Relaxed surfaces of Ba3Ta2O7 (I4/mmm)

Miller indices refer to the conventional cell with roughly a = 4.1 Å, c = 21.6 Å. A slab's termination, or an adsorbate's site, needn't be the most stable one. Unless it was free, the lattice is the bulk crystal's, which may come from another functional.

A (001) slab with H added as an adsorbate (Ba6HO14Ta4), relaxed in RPBE with the first 14 atoms held:
25
Lattice="4.1448 4.1448 0 -4.1448 4.1448 0 0 0 24.1431" pbc="T T F"
O 0 0 6.723
Ba -2.072 2.072 6.673
Ba 2.072 2.072 6.673
O 0 4.145 6.723
Ta 0 0 8.713
O 0 2.072 8.73
O -2.072 4.145 8.73
Ta 0 4.145 8.713
O 2.072 4.145 8.73
O 0 6.217 8.73
O 0 0 10.822
Ba -2.072 2.072 10.822
Ba 2.072 2.072 10.822
O 0 4.145 10.822
O -2.073 4.145 12.759
O 0 2.072 12.892
Ta -4.108 4.145 12.948
Ta -0.037 4.145 12.948
O 0 6.217 12.892
O 2.072 4.145 12.985
O -3.962 4.144 14.867
O -0.183 4.143 14.868
Ba 2.073 2.206 15.174
Ba 2.074 6.093 15.171
H 2.073 4.15 16.843

A (001) slab with H added as an adsorbate (Ba6HO14Ta4), relaxed in RPBE with the first 14 atoms held:
25
Lattice="4.1448 4.1448 0 -4.1448 4.1448 0 0 0 24.1431" pbc="T T F"
O 0 0 6.723
Ba -2.072 2.072 6.673
Ba 2.072 2.072 6.673
O 0 4.145 6.723
Ta 0 0 8.713
O 0 2.072 8.73
O -2.072 4.145 8.73
Ta 0 4.145 8.713
O 2.072 4.145 8.73
O 0 6.217 8.73
O 0 0 10.822
Ba -2.072 2.072 10.822
Ba 2.072 2.072 10.822
O 0 4.145 10.822
O 2.069 4.163 12.829
O 0.019 6.214 12.829
O 0.001 2.076 12.937
O -2.069 4.145 12.937
Ta 4.14 4.14 12.947
Ta 0.027 4.172 12.945
O 4.026 4.026 14.849
O 0.037 4.182 14.896
Ba 2.092 2.092 15.152
Ba -1.928 2.217 15.239
H 1.126 1.126 17.168
